Relaxed structures: amorphous Zr50Ti29Bi21 oxide

A learned potential made each cell by melting and quenching, and DFT then relaxed it at 0 K.

A cell of the glass, with its volume free (Bi8O66Ti10Zr17), relaxed in r2SCAN+rVV10:
101
Lattice="10.9179 0 0 0 10.9179 0 0 0 10.9179" pbc="T T T"
O 0.393 3.439 0.197
O 8.589 9.827 0.21
O 8.766 4.175 0.338
Zr 10.433 5.506 0.384
O 2.705 1.769 0.608
Ti 1.904 8.382 0.585
Bi 10.48 10.806 0.713
O 4.908 7.566 0.842
O 5.082 1.019 0.907
Ti 5.423 5.826 0.899
O 1.036 6.751 0.985
O 9.156 7.279 1.076
Zr 7.262 3.407 1.406
Ti 3.25 0.122 1.461
O 1.586 10.334 1.633
O 5.1 3.622 1.694
O 7.503 1.498 2.137
Bi 1.179 2.859 2.11
O 7.055 5.295 2.059
O 2.632 8.005 2.251
O 10.849 4.876 2.4
O 4.501 9.999 2.532
O 9.771 10.145 2.595
O 2.541 4.461 2.659
O 4.907 5.924 2.889
Zr 5.588 0.854 2.98
Zr 4.47 7.947 3.02
Zr 9.229 8.096 2.961
O 3.407 1.349 3.128
Zr 1.467 6.386 3.087
O 6.773 7.815 3.205
O 10.008 2.514 3.298
O 0.123 7.745 3.474
Zr 4.262 4.008 3.674
O 8.829 6.225 3.836
Ti 6.964 5.9 3.866
Bi 8.953 0.712 4.046
O 6.857 10.562 3.969
O 5.718 2.569 4.068
Zr 9.767 4.356 4.152
O 7.747 4.085 4.287
O 2.997 6.857 4.454
O 0.638 5.372 4.831
O 8.648 8.844 4.833
Ti 6.725 8.958 4.856
Ti 3.057 0.965 5.006
O 4.915 8.44 4.984
O 1.828 10.443 4.957
O 5.544 4.948 5.15
O 3.134 2.972 5.193
O 4.63 0.245 5.309
O 7.069 6.924 5.632
Ti 6.666 3.229 5.721
O 7.833 1.854 5.998
O 10.041 3.731 6.096
O 10.321 0.739 6.171
Bi 3.042 8.113 6.2
Ti 0.658 10.371 6.377
O 10.649 8.819 6.452
Ti 0.358 5.18 6.586
O 5.294 2.485 6.654
O 6.955 9.353 6.666
Zr 8.645 7.95 6.763
O 2.493 1.115 6.935
Zr 5.879 5.989 7.042
O 9.953 6.365 7.051
Bi 5.848 0.345 7.268
Zr 3.414 2.972 7.322
O 1.819 6.529 7.262
O 7.084 4.296 7.39
Zr 9.401 2.059 7.486
O 1.473 3.97 7.491
O 4.211 4.803 7.668
O 4.468 7.291 7.949
O 1.452 9.739 7.966
O 7.33 6.75 8.233
O 4.219 9.992 8.307
O 8.094 1.052 8.631
Bi 0.275 7.881 8.562
O 9.088 8.698 8.632
O 0.24 1.678 8.697
O 9.653 3.724 8.736
O 4.465 1.743 8.963
Zr 2.791 5.589 8.995
Bi 2.56 0.336 9.064
Ti 0.625 3.364 9.275
Zr 7.91 4.779 9.328
O 2.656 3.407 9.434
O 0.829 5.397 9.596
O 9.318 6.241 9.733
Zr 4.56 8.495 9.675
O 6.432 9.194 9.9
O 2.671 7.485 9.954
Zr 8.118 7.877 10.261
O 6.497 3.326 10.415
Bi 7.108 0.321 10.478
O 4.174 5.082 10.606
O 6.757 6.19 10.556
Zr 4.33 2.874 10.72
O 0.386 9.092 10.669
O 3.376 9.749 10.866

A cell of the glass, with its volume free (Bi6O63Ti10Zr17), relaxed in r2SCAN+rVV10:
96
Lattice="10.794 0 0 0 10.794 0 0 0 10.794" pbc="T T T"
O 5.973 10.032 0.13
O 10.668 10.785 0.25
O 4.968 1.673 0.279
O 9.852 6.98 0.469
Zr 1.574 3.564 0.583
Zr 8.892 3.674 0.644
O 1.95 5.658 0.74
Zr 1.537 9.7 0.858
Zr 5.431 8.177 1.041
O 8.247 1.792 1.155
O 6.592 3.946 1.309
O 3.183 0.025 1.377
O 4.813 6.078 1.375
O 10.674 2.673 1.508
O 8.414 10.119 1.596
Zr 4.755 3.1 1.734
O 7.33 7.29 1.733
Zr 9.949 0.843 2.045
O 2.682 2.839 2.144
O 1.363 7.97 2.071
Ti 10.569 7.085 2.155
O 8.807 4.994 2.267
O 3.974 8.147 2.526
O 0.99 0.088 2.592
Bi 2.865 6.28 2.646
Zr 6.693 5.418 2.692
Ti 7.874 8.81 2.698
O 6.034 9.398 2.722
O 4.857 1.496 3.035
O 9.703 8.393 3.094
Zr 2.785 0.943 3.248
O 0.372 5.721 3.21
O 4.939 4.281 3.476
Bi 6.657 0.654 3.977
O 9.569 0.449 4.089
O 6.046 7.049 4.114
Zr 9.643 4.825 4.234
Ti 4.774 8.619 4.167
O 3.102 9.958 4.212
O 7.543 4.691 4.437
O 10.236 2.966 4.539
O 7.916 9.339 4.504
O 2.918 2.036 4.904
Ti 9.761 9.467 4.886
O 3.461 7.591 5.109
O 0.318 8.146 5.129
O 5.409 10.122 5.132
O 8.999 6.586 5.171
Zr 4.436 3.272 5.307
O 5.901 1.854 5.634
Ti 10.354 1.544 5.679
Zr 2.004 9.162 5.704
Zr 7.043 6.304 5.787
O 0.494 10.615 5.782
O 2.837 4.587 6.054
O 5.532 4.98 6.152
O 10.774 5.141 6.249
O 8.981 1.531 6.747
O 6.001 7.858 6.744
O 9.183 8.989 6.681
Zr 10.234 7.107 6.813
Zr 4.899 0.422 6.925
Bi 4.003 6.308 6.897
Ti 1.322 4.186 7.05
O 0.712 2.455 7.051
O 3.331 9.762 7.174
O 4.181 2.431 7.3
O 1.471 7.85 7.366
Ti 7.449 8.847 7.528
O 8.095 6.724 7.607
O 6.663 10.455 7.581
Bi 8.204 3.263 8.071
O 1.522 5.029 8.628
O 5.311 4.659 8.804
O 10.197 6.658 8.809
O 4.492 0.574 8.914
Zr 2.666 8.592 8.906
Bi 0.448 1.066 8.998
O 6.712 2.195 9.076
Zr 4.721 2.719 9.233
O 3.577 6.737 9.244
O 8.007 8.805 9.276
O 9.475 2.367 9.536
O 1.878 2.34 9.849
Zr 8.303 6.803 9.801
O 2.25 10.403 9.787
O 8.129 4.775 9.874
Ti 0.706 6.148 10.022
Ti 4.74 5.693 10.158
O 6.183 6.93 10.195
O 1.238 8.034 10.199
Bi 7.744 0.287 10.301
Ti 4.251 10.762 10.62
O 10.678 4.592 10.681
O 3.873 8.81 10.669
O 3.861 3.974 10.777

A cell of the glass, with its volume free (Bi8O66Ti10Zr17), relaxed in r2SCAN+rVV10:
101
Lattice="10.9056 0 0 0 10.9056 0 0 0 10.9056" pbc="T T T"
Zr 2.471 0.657 0.026
O 4.668 0.695 0.034
Ti 2.883 5.903 0.114
O 1.613 7.35 0.098
O 4.506 7.176 0.28
O 6.241 2.789 0.363
O 8.896 4.343 0.61
Ti 8.051 2.722 0.835
O 4.468 4.804 0.822
O 6.877 8.985 0.857
O 7.529 6.491 1.023
Zr 0.122 3.755 1.101
O 9.734 2.049 1.394
O 2.219 2.94 1.362
O 0.852 0.556 1.451
O 7.271 0.957 1.514
Ti 5.385 1.3 1.625
O 9.448 10.284 1.663
O 2.35 5.678 1.867
O 10.557 5.65 1.877
Ti 0.94 7.11 1.91
O 3.335 0.811 2.131
Zr 5.678 6.857 2.131
Ti 8.463 5.47 2.233
O 1.826 9.051 2.232
O 10.418 8.14 2.362
Zr 7.445 10.054 2.543
Zr 3.699 4.098 2.552
Ti 0.303 9.91 2.643
O 5.47 10.592 2.629
O 5.224 2.783 2.805
Ti 1.797 1.851 2.902
O 8.282 3.459 2.926
O 4.177 8.157 2.939
O 6.802 5.349 2.983
O 0.335 3.084 3.12
O 6.758 8.097 3.332
Zr 3.575 10.025 3.388
O 4.422 5.69 3.531
Bi 9.428 1.849 3.842
O 8.938 6.749 3.847
O 1.268 6.917 3.805
O 1.454 0.269 3.853
O 2.764 2.944 4.04
O 7.238 1.341 4.226
Bi 6.639 3.45 4.535
Zr 3.215 7.093 4.485
Ti 10.473 7.445 4.549
O 10.797 9.366 4.496
O 7.929 9.877 4.554
Ti 7.655 7.901 4.963
O 2.556 9.083 4.975
O 4.849 10.108 5.1
O 8.812 3.038 5.59
Bi 1.243 3.963 5.572
Zr 6.511 0.137 5.743
O 10.902 6.018 5.73
O 6.942 6.425 5.719
O 2.772 5.578 5.792
O 0.324 1.773 5.898
Zr 0.946 10.628 5.878
O 5.429 1.917 5.96
O 4.244 7.556 6.182
O 9.391 7.925 6.207
O 2.799 0.532 6.373
O 7.039 8.774 6.662
Zr 3.718 9.477 6.78
O 10.189 10.699 7.076
O 2.716 3.452 7.213
Bi 9.621 2.101 7.339
O 7.708 0.457 7.421
Zr 3.991 1.83 7.362
O 1.696 9.389 7.39
Ti 7.032 6.806 7.535
Zr 3.46 6.198 7.597
Zr 10.405 6.287 7.616
O 0.128 4.146 7.773
Zr 8.795 9.428 7.752
O 4.952 10.802 7.809
O 8.462 5.793 8.026
O 5.51 5.963 8.045
O 1.521 6.582 8.244
O 5.553 2.686 8.625
O 3.598 8.112 8.568
O 10.321 8.11 8.717
O 7.416 8.074 9.008
Zr 1.649 3.526 9.081
O 2.808 1.807 9.255
Zr 1.476 8.641 9.257
Bi 6.601 0.932 9.424
O 3.482 4.915 9.381
O 8.825 10.203 9.744
Bi 5.709 4.471 9.894
O 0.726 10.475 9.971
O 8.52 1.947 10.069
Bi 4.976 8.969 10.13
O 0.378 2.354 10.236
O 2.973 9.679 10.475
O 1.265 4.808 10.59
Bi 8.644 8.177 10.8
Zr 10.083 0.584 10.852

A cell of the glass, with its volume free (Bi8O68Ti10Zr18), relaxed in r2SCAN+rVV10:
104
Lattice="11.0436 0 0 0 11.0436 0 0 0 11.0436" pbc="T T T"
O 6.72 4.659 0.26
Ti 1.307 0.848 0.479
O 1.761 4.925 0.673
Zr 3.388 3.64 0.85
O 10.651 7.74 0.846
O 10.674 0.347 0.935
Ti 8.834 0.57 0.861
O 8.825 2.413 0.924
Zr 5.992 6.521 0.92
O 8.662 9.613 1.126
O 1.582 10.087 1.143
O 6.906 0.704 1.209
O 5.074 2.572 1.421
O 4.34 5.399 1.389
Ti 5.158 0.729 1.462
Zr 7.137 3.064 1.601
O 2.228 1.937 1.654
Zr 10.684 9.425 1.942
O 3.094 7.976 2.059
Zr 2.613 6.15 2.42
Bi 9.899 5.595 2.518
O 10.959 3.643 2.618
O 7.743 4.654 2.727
O 6.215 7.362 2.724
O 2.879 3.927 2.955
O 9.395 10.943 3.025
O 5.066 0.148 3.175
Bi 7.715 9.375 3.21
Bi 2.844 9.823 3.182
Ti 1.298 2.84 3.258
O 0.858 6.311 3.436
O 7.101 2.235 3.506
O 9.546 8.133 3.464
O 0.815 9.141 3.7
O 0.927 1.203 4.081
O 3.826 5.936 4.173
Zr 7.79 3.894 4.608
O 9.508 5.347 4.628
O 4.066 8.733 4.605
Zr 5.433 7.148 4.66
Zr 5.8 1.231 4.902
O 9.483 2.679 4.9
Zr 0.108 7.592 4.898
Bi 9.87 0.579 4.984
O 3.641 1.894 4.951
Zr 3.615 4.067 4.992
O 7.482 10.939 5.029
O 5.584 3.435 5.067
O 1.55 3.623 5.124
O 7.065 8.377 5.305
O 6.624 5.605 5.48
Ti 2.078 1.309 5.759
O 2.285 10.598 5.796
O 1.793 7.812 6.105
Zr 10.597 3.885 6.267
O 5.248 10.663 6.271
O 7.001 2.095 6.449
O 0.362 1.896 6.52
O 0.079 5.881 6.529
O 10.169 8.549 6.452
Ti 6.838 9.752 6.511
O 4.861 7.54 6.625
Zr 3.402 9.022 6.569
O 8.473 4.293 6.677
Bi 8.311 6.508 6.78
O 4.119 4.679 6.916
Zr 6.215 3.888 7.178
O 8.369 10.3 7.456
O 2.651 1.681 7.621
Zr 1.273 6.764 7.942
Ti 10.175 9.5 8.03
O 6.593 8.534 8.149
O 4.984 2.69 8.212
O 10.638 0.173 8.313
Bi 8.183 1.378 8.291
O 10.685 3.49 8.348
O 6.629 5.677 8.266
O 3.115 7.494 8.438
O 3.718 10.047 8.414
Zr 0.812 1.69 8.55
O 1.857 4.778 8.59
Zr 5.121 7.028 8.618
O 0.84 8.815 8.575
Ti 3.572 4.023 8.665
O 9.02 6.101 8.828
O 6.261 0.428 8.947
Zr 4.258 0.907 9.048
O 7.479 3.405 9.042
O 9.267 8.708 9.461
O 4.395 5.219 9.623
O 0.306 6.499 9.705
O 1.934 0.303 9.837
Ti 7.922 4.942 9.832
Bi 7.169 9.538 10.03
O 3.33 2.695 10.082
Bi 2.508 9.183 10.061
O 8.606 0.27 10.165
Zr 0.353 4.455 10.176
Ti 9.638 7.158 10.438
O 0.606 2.408 10.519
O 5.254 7.761 10.538
O 9.584 4.95 10.922
O 4.329 0.049 11.034
O 7.856 6.957 11.038

A cell of the glass, with its volume free (Bi8O66Ti10Zr17), relaxed in r2SCAN+rVV10:
101
Lattice="10.8961 0 0 0 10.8961 0 0 0 10.8961" pbc="T T T"
O 10.18 2.367 0.09
Ti 8.918 3.852 0.212
Zr 6.58 6.704 0.243
O 7.095 4.544 0.444
O 5.726 10.653 0.399
Zr 3.226 4.704 0.633
O 8.592 0.356 0.719
Ti 7.471 9.77 0.651
O 0.965 4.743 0.773
O 1.24 0.789 1.1
O 4.816 6.041 1.127
Bi 3.486 7.906 1.058
Bi 4.346 1.384 1.284
O 6.113 8.374 1.335
O 1.389 8.826 1.446
Bi 9.853 7.526 1.89
O 8.921 3.432 2.013
Zr 10 1.503 2.098
O 3.474 3.432 2.136
O 7.709 6.459 2.177
O 2.521 6.088 2.29
O 8.36 9.1 2.399
Ti 1.519 10.284 2.412
O 3.378 0.024 2.649
O 5.919 1.938 2.588
Bi 7.081 4.406 2.843
Zr 0.859 4.56 2.828
O 0.456 2.667 2.996
O 10.737 10.719 3.047
O 10.2 5.716 3.218
O 4.215 7.987 3.19
O 6.058 10.129 3.241
Zr 6.537 8.042 3.335
O 8.485 0.864 3.38
Ti 6.672 0.862 3.891
O 10.351 8.16 3.887
Zr 3.769 5.98 3.955
O 5.837 6.126 4.04
O 1.995 9.405 4.126
Zr 9.236 9.955 4.31
O 2.145 4.632 4.442
Zr 4.114 9.764 4.374
Bi 3.223 2.477 4.888
O 8.093 8.054 4.884
O 4.683 4.197 5.015
O 7.926 4.944 4.984
O 4.997 0.69 5.051
O 7.089 2.337 5.206
Zr 9.677 6.578 5.18
O 5.567 8.589 5.206
O 7.598 10.601 5.528
O 10.306 1.857 5.61
O 10.572 4.762 5.684
O 3.078 6.656 5.69
Ti 6.177 5.028 5.798
Ti 1.231 9.043 5.805
O 10.574 9.921 5.834
O 1.936 0.516 5.987
O 0.59 7.235 6.101
O 3.315 9.232 6.261
Bi 8.906 3.262 6.37
Zr 1.492 5.285 6.416
O 1.757 3.154 6.655
Bi 7.06 8.867 6.678
Ti 0.694 1.613 6.822
O 5.809 6.45 6.825
Zr 6.127 1.507 6.862
O 4.035 1.951 6.886
O 8.865 6.487 7.082
O 6.459 3.817 7.245
O 3.319 4.98 7.604
Zr 3.276 10.779 7.576
Bi 3.978 7.058 7.68
O 5.426 10.504 7.673
O 7.884 1.3 7.761
O 1.448 9.439 7.803
O 9.422 8.864 8.215
O 10.509 1.791 8.401
O 0.758 5.204 8.404
O 2.131 1.341 8.503
Zr 3.428 3.154 8.498
O 5.298 2.21 8.93
Zr 8.929 6.929 8.977
Ti 0.081 9.166 8.965
O 7.129 5.961 9.242
Zr 6.399 3.93 9.325
Zr 8.824 0.876 9.491
O 3.619 10.21 9.517
Ti 5.427 9.918 9.578
O 7.429 10.215 9.609
O 5.45 8.105 9.692
O 0.013 7.515 9.835
O 8.017 2.782 9.86
O 4.558 4.437 9.905
O 10.681 10.667 9.921
Ti 0.777 5.807 10.061
Zr 0.982 1.577 10.176
O 2.396 3.106 10.288
O 9.633 5.36 10.331
O 2.505 6.402 10.336
O 8.206 8.024 10.747
